Relaxed structures from a DFT study of interstitial Ni at the Frank partial of interstitial type in Si (Fd-3m)

They can include metastable forms and reference structures, such as a clean host or a free molecule. Learned potentials proposed many of the starting structures, and made any amorphous part.

The defect in the dipole's cell (NiSi624), relaxed in r2SCAN:
625
Lattice="20.0514 -20.3168 -0.0005 20.2121 20.3168 -0.0013 0 0 15.3992" pbc="T T T"
Si 25.356 -12.392 0.021
Si 18.647 -9.758 0.02
Si 14.113 -9.166 0.006
Si 20.896 -9.008 0.04
Si 14.131 -6.773 0.044
Si 25.559 6.789 0.043
Si 18.795 9.022 0.039
Si 25.577 9.181 0.004
Si 21.044 9.772 0.018
Si 14.333 12.405 0.017
Si 25.37 -10.048 0.058
Si 27.655 -9.521 0.103
Si 27.651 -7.137 0.115
Si 20.922 -6.656 0.079
Si 29.929 -6.606 0.119
Si 23.201 -5.966 0.098
Si 16.366 -5.899 0.069
Si 23.244 -3.589 0.139
Si 16.38 -3.519 0.119
Si 11.797 -2.813 0.122
Si 18.657 -2.737 0.129
Si 21.033 2.752 0.129
Si 27.881 2.848 0.131
Si 23.311 3.534 0.119
Si 16.449 3.605 0.141
Si 23.324 5.914 0.068
Si 16.492 5.982 0.1
Si 9.775 6.562 0.132
Si 18.771 6.671 0.079
Si 12.04 7.142 0.118
Si 12.038 9.523 0.1
Si 14.32 10.06 0.057
Si 29.873 -4.239 0.192
Si 25.528 -2.868 0.174
Si 18.708 -0.365 0.193
Si 20.983 0.379 0.193
Si 14.163 2.894 0.168
Si 9.756 4.165 0.177
Si 25.518 -0.444 0.288
Si 14.173 0.473 0.281
Si 11.913 -0.295 0.426
Si 27.773 0.349 0.434
Si 8.301 -1.339 1.474
Si 31.419 1.369 1.514
Si 6.013 -1.136 1.6
Si 33.7 1.148 1.612
Si 35.858 -1.945 1.745
Si 33.749 -1.116 1.683
Si 5.954 1.126 1.657
Si 3.845 1.957 1.74
Si 37.813 1.981 1.732
Si 22.089 18.35 1.733
Si 19.942 19.16 1.75
Si 19.747 -19.145 1.75
Si 17.56 -15.994 1.838
Si 6.384 -4.768 1.842
Si 8.502 -3.635 1.841
Si 31.188 3.663 1.85
Si 33.309 4.786 1.843
Si 22.128 16.009 1.835
Si 24.117 -16.06 1.871
Si 19.755 -15.202 1.856
Si 26.441 -13.251 1.945
Si 13.08 -13.206 1.871
Si 19.753 -12.871 1.899
Si 15.263 -12.23 1.89
Si 21.987 -12.142 1.92
Si 15.271 -9.873 1.927
Si 10.806 -9.576 1.894
Si 17.499 -9.017 1.948
Si 10.853 -7.197 1.89
Si 33.309 -4.711 1.888
Si 35.614 -4.242 1.864
Si 6.361 4.74 1.899
Si 28.836 7.212 1.891
Si 22.192 9.032 1.947
Si 28.884 9.591 1.893
Si 24.42 9.889 1.926
Si 17.703 12.157 1.917
Si 24.429 12.247 1.888
Si 19.937 12.885 1.897
Si 26.612 13.223 1.867
Si 13.251 13.275 1.938
Si 19.933 15.216 1.852
Si 28.739 -10.439 2.031
Si 22.009 -9.807 1.962
Si 24.284 -9.179 1.985
Si 31.007 -7.502 2.042
Si 24.307 -6.815 2.02
Si 17.517 -6.656 1.989
Si 26.588 -6.195 2.045
Si 12.975 -6.033 1.973
Si 19.779 -5.88 2.008
Si 12.965 -3.596 2.037
Si 19.81 -3.516 2.05
Si 26.716 3.623 2.044
Si 19.912 5.894 2.008
Si 26.711 6.055 1.977
Si 13.106 6.207 2.047
Si 22.174 6.671 1.989
Si 15.385 6.829 2.021
Si 8.693 7.498 2.042
Si 15.407 9.193 1.984
Si 17.682 9.821 1.96
Si 10.956 10.438 2.03
Si 26.613 -3.784 2.086
Si 28.886 -3.134 2.127
Si 22.098 -2.784 2.068
Si 15.225 -2.737 2.051
Si 22.119 -0.407 2.129
Si 17.568 0.422 2.126
Si 17.592 2.799 2.068
Si 24.46 2.754 2.055
Si 10.79 3.157 2.137
Si 19.88 3.531 2.05
Si 13.069 3.8 2.083
Si 15.302 -0.341 2.178
Si 24.382 0.358 2.183
Si 28.81 -0.688 2.419
Si 10.877 0.719 2.426
Si 8.827 -0.069 3.337
Si 30.859 0.083 3.349
Si 5.036 -1.927 3.546
Si 32.528 -1.584 3.586
Si 2.882 -1.158 3.648
Si 7.155 1.596 3.577
Si 34.669 1.945 3.555
Si 20.76 -18.341 3.68
Si 36.853 -1.141 3.668
Si 2.845 1.155 3.664
Si 36.82 1.172 3.653
Si 18.936 18.355 3.682
Si 20.831 -15.999 3.776
Si 23.047 -15.261 3.798
Si 16.467 -15.226 3.77
Si 16.43 -12.904 3.811
Si 23.077 -12.947 3.842
Si 18.643 -12.097 3.828
Si 11.952 -10.233 3.82
Si 9.705 -6.542 3.805
Si 5.18 -4.216 3.757
Si 9.726 -4.151 3.789
Si 32.241 -3.869 3.82
Si 7.444 3.882 3.821
Si 29.961 4.17 3.795
Si 34.512 4.234 3.759
Si 29.983 6.56 3.807
Si 32.12 7.719 3.799
Si 27.737 10.249 3.819
Si 21.049 12.113 3.825
Si 27.782 12.613 3.797
Si 23.261 12.921 3.808
Si 16.614 12.961 3.839
Si 23.224 15.242 3.766
Si 16.638 15.275 3.791
Si 18.856 16.013 3.772
Si 25.357 -12.39 3.871
Si 25.371 -10.046 3.908
Si 18.647 -9.757 3.87
Si 14.113 -9.165 3.856
Si 20.896 -9.008 3.89
Si 14.131 -6.773 3.894
Si 20.92 -6.657 3.929
Si 23.199 -5.968 3.949
Si 16.366 -5.899 3.918
Si 23.323 5.915 3.92
Si 16.492 5.981 3.949
Si 18.771 6.671 3.929
Si 25.556 6.793 3.897
Si 18.796 9.022 3.888
Si 25.576 9.184 3.856
Si 21.044 9.772 3.868
Si 14.32 10.062 3.905
Si 14.334 12.407 3.864
Si 27.655 -9.517 3.951
Si 27.651 -7.134 3.966
Si 29.914 -6.549 3.97
Si 29.929 -4.147 4.014
Si 23.238 -3.592 3.992
Si 16.379 -3.519 3.969
Si 25.521 -2.88 4.021
Si 11.797 -2.813 3.971
Si 18.657 -2.737 3.979
Si 18.706 -0.365 4.044
Si 20.979 0.379 4.045
Si 21.031 2.752 3.981
Si 27.889 2.832 3.973
Si 14.163 2.894 4.017
Si 23.308 3.534 3.972
Si 16.449 3.605 3.991
Si 9.756 4.165 4.027
Si 9.775 6.562 3.982
Si 12.04 7.141 3.969
Si 12.038 9.522 3.951
Si 25.514 -0.458 4.133
Si 14.173 0.472 4.13
Si 11.913 -0.295 4.276
Si 27.773 0.312 4.278
Si 8.301 -1.339 5.324
Si 31.39 1.354 5.331
Si 6.014 -1.136 5.449
Si 33.678 1.15 5.449
Si 33.737 -1.111 5.508
Si 5.954 1.126 5.506
Si 19.753 -19.146 5.604
Si 35.846 -1.944 5.589
Si 3.845 1.957 5.59
Si 37.82 1.982 5.588
Si 22.091 18.35 5.584
Si 19.946 19.16 5.602
Si 24.117 -16.06 5.72
Si 17.562 -15.993 5.689
Si 19.756 -15.201 5.706
Si 13.078 -13.208 5.72
Si 19.753 -12.87 5.749
Si 15.262 -12.231 5.74
Si 10.806 -9.575 5.744
Si 10.853 -7.196 5.74
Si 6.384 -4.768 5.692
Si 33.328 -4.729 5.744
Si 35.624 -4.244 5.716
Si 8.502 -3.635 5.691
Si 31.187 3.651 5.694
Si 6.361 4.741 5.748
Si 33.306 4.783 5.693
Si 28.835 7.213 5.742
Si 28.883 9.592 5.743
Si 24.428 12.248 5.738
Si 19.938 12.885 5.746
Si 26.612 13.223 5.718
Si 19.934 15.216 5.702
Si 22.129 16.008 5.685
Si 26.441 -13.25 5.795
Si 21.988 -12.142 5.77
Si 15.27 -9.874 5.777
Si 22.009 -9.807 5.812
Si 24.284 -9.18 5.835
Si 17.499 -9.018 5.798
Si 17.516 -6.656 5.839
Si 12.975 -6.032 5.822
Si 26.714 6.049 5.824
Si 22.174 6.671 5.84
Si 22.191 9.033 5.797
Si 15.408 9.193 5.832
Si 17.683 9.82 5.809
Si 24.419 9.891 5.777
Si 17.704 12.156 5.766
Si 13.25 13.262 5.79
Si 28.738 -10.438 5.879
Si 30.998 -7.489 5.878
Si 24.305 -6.816 5.87
Si 26.585 -6.197 5.895
Si 19.778 -5.881 5.858
Si 26.62 -3.789 5.932
Si 12.964 -3.595 5.887
Si 19.808 -3.517 5.901
Si 22.095 -2.786 5.919
Si 15.225 -2.737 5.901
Si 17.592 2.799 5.919
Si 24.464 2.751 5.903
Si 19.879 3.531 5.902
Si 26.725 3.61 5.89
Si 13.069 3.799 5.933
Si 19.912 5.895 5.858
Si 13.107 6.205 5.896
Si 15.385 6.829 5.87
Si 8.693 7.499 5.891
Si 10.953 10.447 5.875
Si 28.898 -3.144 5.977
Si 22.121 -0.409 5.977
Si 15.302 -0.341 6.029
Si 17.567 0.423 5.977
Si 24.386 0.354 6.031
Si 10.79 3.157 5.987
Si 28.813 -0.704 6.276
Si 10.877 0.718 6.276
Si 8.826 -0.069 7.187
Si 30.863 0.083 7.191
Si 5.039 -1.927 7.397
Si 32.535 -1.583 7.425
Si 7.154 1.596 7.426
Si 34.653 1.94 7.396
Si 20.764 -18.341 7.532
Si 2.885 -1.158 7.499
Si 36.844 -1.142 7.514
Si 2.849 1.155 7.516
Si 36.808 1.172 7.498
Si 18.93 18.355 7.53
Si 20.832 -15.999 7.626
Si 23.048 -15.261 7.648
Si 16.465 -15.228 7.619
Si 5.18 -4.216 7.607
Si 9.725 -4.151 7.639
Si 29.964 4.165 7.643
Si 34.509 4.23 7.608
Si 32.119 7.72 7.647
Si 27.782 12.613 7.647
Si 23.224 15.243 7.616
Si 16.643 15.274 7.643
Si 18.859 16.013 7.623
Si 16.428 -12.906 7.661
Si 23.077 -12.948 7.692
Si 25.356 -12.391 7.72
Si 18.641 -12.098 7.678
Si 11.952 -10.233 7.669
Si 18.646 -9.758 7.719
Si 14.113 -9.165 7.705
Si 20.895 -9.009 7.74
Si 14.131 -6.773 7.744
Si 9.705 -6.542 7.655
Si 32.246 -3.87 7.665
Si 7.444 3.881 7.67
Si 29.985 6.556 7.655
Si 25.559 6.789 7.745
Si 18.795 9.022 7.738
Si 25.576 9.181 7.704
Si 21.043 9.772 7.718
Si 27.737 10.249 7.669
Si 21.049 12.113 7.675
Si 14.335 12.4 7.714
Si 23.261 12.922 7.659
Si 16.614 12.96 7.688
Si 25.371 -10.048 7.758
Si 27.655 -9.518 7.801
Si 27.651 -7.136 7.815
Si 20.919 -6.658 7.779
Si 29.916 -6.558 7.819
Si 23.198 -5.969 7.799
Si 16.366 -5.899 7.768
Si 23.24 -3.593 7.84
Si 16.379 -3.519 7.819
Si 11.797 -2.813 7.822
Si 18.656 -2.737 7.83
Si 21.033 2.751 7.83
Si 27.893 2.826 7.825
Si 23.311 3.533 7.821
Si 16.448 3.605 7.84
Si 23.325 5.913 7.769
Si 16.492 5.982 7.799
Si 9.775 6.562 7.831
Si 18.77 6.671 7.779
Si 12.04 7.14 7.815
Si 12.037 9.521 7.794
Si 14.32 10.057 7.755
Si 29.934 -4.16 7.86
Si 25.525 -2.884 7.868
Si 18.708 -0.365 7.894
Si 20.984 0.379 7.896
Si 14.163 2.894 7.868
Si 9.756 4.165 7.877
Si 25.516 -0.462 7.983
Si 14.172 0.472 7.981
Si 11.912 -0.296 8.127
Si 27.776 0.304 8.128
Si 8.301 -1.339 9.175
Si 31.389 1.354 9.179
Si 6.014 -1.136 9.3
Si 33.676 1.148 9.298
Si 35.844 -1.945 9.439
Si 33.733 -1.115 9.355
Si 5.955 1.126 9.357
Si 3.846 1.957 9.441
Si 37.814 1.981 9.433
Si 22.091 18.35 9.432
Si 19.945 19.16 9.448
Si 19.749 -19.146 9.45
Si 17.56 -15.994 9.537
Si 6.384 -4.768 9.542
Si 8.502 -3.635 9.541
Si 31.188 3.65 9.544
Si 33.305 4.784 9.541
Si 22.129 16.009 9.536
Si 24.117 -16.06 9.57
Si 19.755 -15.202 9.555
Si 26.44 -13.251 9.644
Si 13.078 -13.207 9.569
Si 19.752 -12.871 9.599
Si 15.261 -12.231 9.59
Si 21.986 -12.143 9.62
Si 15.27 -9.874 9.627
Si 10.806 -9.576 9.594
Si 17.499 -9.018 9.648
Si 10.853 -7.197 9.59
Si 33.331 -4.732 9.591
Si 35.625 -4.245 9.565
Si 6.361 4.74 9.598
Si 28.837 7.21 9.591
Si 22.191 9.033 9.647
Si 28.884 9.59 9.593
Si 24.419 9.89 9.626
Si 17.704 12.156 9.617
Si 24.428 12.247 9.587
Si 19.938 12.885 9.596
Si 26.612 13.223 9.568
Si 13.252 13.259 9.638
Si 19.934 15.216 9.553
Si 28.737 -10.44 9.729
Si 22.007 -9.808 9.661
Si 24.282 -9.182 9.685
Si 31.003 -7.509 9.719
Si 24.304 -6.819 9.72
Si 17.516 -6.656 9.689
Si 26.584 -6.202 9.744
Si 12.975 -6.033 9.672
Si 19.778 -5.881 9.708
Si 12.964 -3.596 9.737
Si 19.81 -3.517 9.75
Si 26.727 3.609 9.741
Si 19.912 5.895 9.707
Si 26.716 6.046 9.673
Si 13.106 6.207 9.745
Si 22.174 6.671 9.689
Si 15.385 6.828 9.721
Si 8.692 7.498 9.741
Si 15.407 9.192 9.683
Si 17.682 9.821 9.66
Si 10.955 10.434 9.72
Si 26.619 -3.794 9.782
Si 28.899 -3.162 9.817
Si 22.098 -2.786 9.768
Si 15.225 -2.737 9.751
Si 22.126 -0.409 9.828
Si 17.568 0.423 9.826
Si 24.467 2.75 9.753
Si 17.592 2.8 9.768
Si 10.79 3.157 9.837
Si 19.88 3.531 9.75
Si 13.069 3.8 9.782
Si 15.302 -0.341 9.878
Si 24.394 0.353 9.884
Si 28.816 -0.724 10.12
Si 10.877 0.719 10.126
Si 8.827 -0.069 11.037
Si 30.858 0.073 11.032
Si 5.037 -1.926 11.247
Si 34.656 1.948 11.239
Si 32.525 -1.593 11.267
Si 2.882 -1.158 11.348
Si 36.808 1.172 11.347
Si 7.155 1.596 11.277
Si 20.76 -18.342 11.38
Si 36.85 -1.141 11.359
Si 2.846 1.155 11.365
Si 18.935 18.355 11.377
Si 20.83 -16 11.476
Si 23.046 -15.262 11.498
Si 16.466 -15.226 11.468
Si 16.429 -12.905 11.51
Si 23.076 -12.949 11.542
Si 18.642 -12.098 11.528
Si 11.953 -10.234 11.52
Si 9.705 -6.542 11.504
Si 5.18 -4.216 11.457
Si 9.725 -4.151 11.489
Si 32.242 -3.879 11.51
Si 7.444 3.882 11.52
Si 29.964 4.165 11.493
Si 34.509 4.235 11.455
Si 29.987 6.556 11.505
Si 32.12 7.719 11.498
Si 27.738 10.248 11.518
Si 21.048 12.113 11.525
Si 27.783 12.613 11.497
Si 23.261 12.921 11.508
Si 16.614 12.961 11.538
Si 23.224 15.242 11.466
Si 16.641 15.275 11.496
Si 18.858 16.013 11.473
Si 25.355 -12.393 11.57
Si 25.368 -10.051 11.607
Si 18.647 -9.757 11.569
Si 14.113 -9.166 11.555
Si 20.895 -9.008 11.59
Si 14.132 -6.773 11.594
Si 20.92 -6.658 11.629
Si 23.199 -5.969 11.649
Si 16.366 -5.899 11.618
Si 23.325 5.914 11.618
Si 16.492 5.982 11.649
Si 18.771 6.671 11.629
Si 25.559 6.79 11.593
Si 18.795 9.022 11.588
Si 25.577 9.181 11.553
Si 12.038 9.521 11.646
Si 21.043 9.772 11.568
Si 14.32 10.058 11.606
Si 14.336 12.402 11.565
Si 27.652 -9.522 11.651
Si 27.648 -7.14 11.665
Si 29.919 -6.588 11.652
Si 29.937 -4.207 11.68
Si 23.241 -3.593 11.689
Si 16.38 -3.519 11.669
Si 25.527 -2.883 11.718
Si 11.797 -2.813 11.671
Si 18.657 -2.737 11.679
Si 18.708 -0.365 11.743
Si 20.983 0.379 11.744
Si 21.033 2.752 11.679
Si 27.9 2.821 11.673
Si 14.163 2.895 11.717
Si 23.311 3.533 11.669
Si 16.448 3.605 11.69
Si 9.756 4.165 11.727
Si 9.775 6.562 11.681
Si 12.04 7.141 11.666
Si 25.527 -0.463 11.837
Si 14.173 0.473 11.83
Si 11.913 -0.295 11.976
Si 27.797 0.29 11.979
Si 8.301 -1.34 13.024
Si 31.375 1.339 13.023
Si 6.014 -1.136 13.149
Si 33.667 1.16 13.136
Si 33.753 -1.098 13.168
Si 5.955 1.126 13.207
Si 19.748 -19.146 13.301
Si 35.855 -1.944 13.285
Si 3.845 1.956 13.29
Si 37.814 1.981 13.282
Si 22.089 18.35 13.283
Si 19.942 19.16 13.3
Si 24.117 -16.06 13.42
Si 17.56 -15.994 13.387
Si 19.754 -15.202 13.405
Si 13.077 -13.212 13.42
Si 19.752 -12.871 13.449
Si 15.26 -12.233 13.44
Si 10.806 -9.576 13.443
Si 10.853 -7.197 13.439
Si 6.384 -4.768 13.391
Si 33.318 -4.722 13.445
Si 35.617 -4.242 13.415
Si 8.502 -3.636 13.391
Si 31.183 3.639 13.395
Si 6.361 4.74 13.449
Si 33.302 4.777 13.391
Si 28.837 7.211 13.44
Si 28.884 9.59 13.442
Si 24.428 12.247 13.437
Si 19.937 12.885 13.446
Si 26.612 13.223 13.417
Si 19.934 15.217 13.403
Si 22.128 16.008 13.386
Si 26.44 -13.251 13.494
Si 21.986 -12.143 13.47
Si 15.27 -9.876 13.477
Si 22.008 -9.808 13.511
Si 24.283 -9.182 13.535
Si 17.498 -9.018 13.498
Si 17.516 -6.656 13.539
Si 12.975 -6.033 13.522
Si 26.715 6.048 13.52
Si 22.174 6.671 13.538
Si 22.192 9.032 13.496
Si 15.407 9.193 13.534
Si 17.682 9.821 13.51
Si 24.42 9.89 13.475
Si 17.703 12.156 13.467
Si 13.255 13.266 13.488
Si 28.737 -10.44 13.579
Si 31.009 -7.505 13.566
Si 24.306 -6.818 13.569
Si 26.586 -6.195 13.594
Si 19.779 -5.881 13.557
Si 26.613 -3.784 13.641
Si 12.965 -3.596 13.586
Si 19.811 -3.517 13.6
Si 28.902 -3.241 13.627
Si 22.099 -2.785 13.617
Si 15.225 -2.736 13.601
Si 17.592 2.799 13.618
Si 24.466 2.752 13.601
Si 19.88 3.531 13.6
Si 26.726 3.613 13.584
Si 13.069 3.8 13.633
Si 19.912 5.895 13.557
Si 13.106 6.207 13.596
Si 15.385 6.829 13.571
Si 8.692 7.497 13.591
Si 10.955 10.436 13.575
Si 22.125 -0.408 13.675
Si 15.302 -0.341 13.728
Si 17.568 0.423 13.675
Si 24.391 0.356 13.73
Si 10.79 3.157 13.686
Si 28.798 -0.687 14.01
Si 10.877 0.719 13.976
Ni 30.434 -2.126 14.898
Si 8.827 -0.069 14.886
Si 30.862 0.149 14.933
Si 5.037 -1.927 15.096
Si 32.617 -1.555 15.116
Si 7.154 1.596 15.126
Si 34.648 1.936 15.091
Si 20.761 -18.342 15.23
Si 2.882 -1.158 15.198
Si 36.844 -1.139 15.213
Si 2.846 1.155 15.214
Si 36.806 1.174 15.195
Si 18.93 18.356 15.229
Si 20.831 -16 15.325
Si 23.047 -15.262 15.348
Si 16.463 -15.229 15.318
Si 5.181 -4.216 15.307
Si 9.726 -4.151 15.339
Si 29.963 4.166 15.344
Si 34.507 4.226 15.307
Si 32.12 7.719 15.348
Si 27.782 12.613 15.346
Si 23.224 15.242 15.316
Si 16.637 15.276 15.343
Si 18.855 16.014 15.323
Si 16.428 -12.907 15.36
Si 23.077 -12.948 15.392
Si 18.641 -12.099 15.377
Si 11.953 -10.234 15.369
Si 9.705 -6.542 15.354
Si 32.222 -3.86 15.354
Si 7.444 3.882 15.37
Si 29.986 6.556 15.355
Si 27.738 10.248 15.368
Si 21.048 12.113 15.375
Si 23.261 12.921 15.358
Si 16.612 12.962 15.388
